Relaxed point defects in Ag9Te2Li3 (P-3)

Each is one defect in a periodic cell, named by the atoms that it adds and removes. Nearby atoms may have rearranged, and its site needn't be the most stable one. Unless it was free, the lattice is the bulk crystal's, which may come from another functional.

One Li vacancy (Ag54Li17Te12), relaxed in r2SCAN:
83
Lattice="-7.4439 -4.2977 0 7.4439 -4.2977 0 0 0 27.3496" pbc="T T T"
Ag 0.828 -7.162 1.204
Ag -1.655 -5.731 1.204
Ag 3.308 -5.731 1.203
Ag -4.136 -4.297 1.204
Ag 0.827 -4.297 1.203
Ag 5.789 -4.297 1.204
Ag -1.654 -2.865 1.204
Ag 3.309 -2.865 1.203
Ag 0.827 -1.434 1.204
Ag -0.001 -5.731 3.62
Ag -2.481 -4.298 3.581
Ag 2.481 -4.298 3.583
Ag -4.963 -2.866 3.625
Ag -0.001 -2.865 3.625
Ag 4.963 -2.865 3.625
Ag -2.481 -1.433 3.62
Ag 2.481 -1.432 3.62
Ag 0 0 3.581
Ag -0.833 -7.15 6.003
Ag -3.319 -5.746 5.993
Ag 1.643 -5.747 5.996
Ag -5.776 -4.299 6.003
Ag -0.808 -4.3 5.993
Ag 4.155 -4.299 5.996
Ag -3.316 -2.848 5.993
Ag 1.646 -2.847 5.996
Ag -0.835 -1.444 6.003
Te -2.481 -4.298 8.298
Te 2.481 -4.298 8.3
Te 0 0 8.312
Li 0 -5.765 9.074
Li -2.452 -1.415 9.074
Li 2.451 -1.416 9.074
Li -2.481 -4.298 11.27
Li 2.481 -4.298 11.271
Te 0 -5.532 11.836
Te -2.653 -1.532 11.836
Te 2.653 -1.532 11.836
Li -5.135 -2.964 12.54
Li 5.134 -2.965 12.54
Li 0 -2.667 12.54
Li 0.001 -5.672 14.568
Li -2.532 -1.461 14.568
Li 2.532 -1.462 14.568
Te -4.985 -2.878 15.487
Te 4.985 -2.878 15.487
Te 0 -2.839 15.487
Li -2.481 -4.298 16.153
Li 2.481 -4.298 16.153
Li 0 0 16.152
Li -4.971 -2.87 18.322
Li 0 -2.855 18.322
Li 4.971 -2.87 18.322
Te -2.481 -4.298 19.034
Te 2.481 -4.298 19.034
Te 0 0 19.044
Ag 0.837 -7.15 21.379
Ag -1.647 -5.745 21.374
Ag 3.315 -5.745 21.374
Ag -4.151 -4.296 21.374
Ag 0.811 -4.296 21.374
Ag 5.774 -4.296 21.379
Ag -1.645 -2.852 21.374
Ag 3.318 -2.852 21.374
Ag 0.834 -1.447 21.379
Ag 0 -5.73 23.743
Ag -4.962 -2.865 23.747
Ag 0 -2.865 23.747
Ag 4.962 -2.865 23.747
Ag -2.481 -1.433 23.743
Ag 2.482 -1.433 23.743
Ag -2.481 -4.298 23.792
Ag 2.481 -4.298 23.792
Ag 0 0 23.797
Ag -0.828 -7.16 26.165
Ag -3.31 -5.732 26.164
Ag 1.653 -5.732 26.163
Ag -5.787 -4.298 26.165
Ag -0.825 -4.298 26.164
Ag 4.137 -4.298 26.163
Ag -3.309 -2.863 26.164
Ag 1.654 -2.863 26.163
Ag -0.829 -1.434 26.165
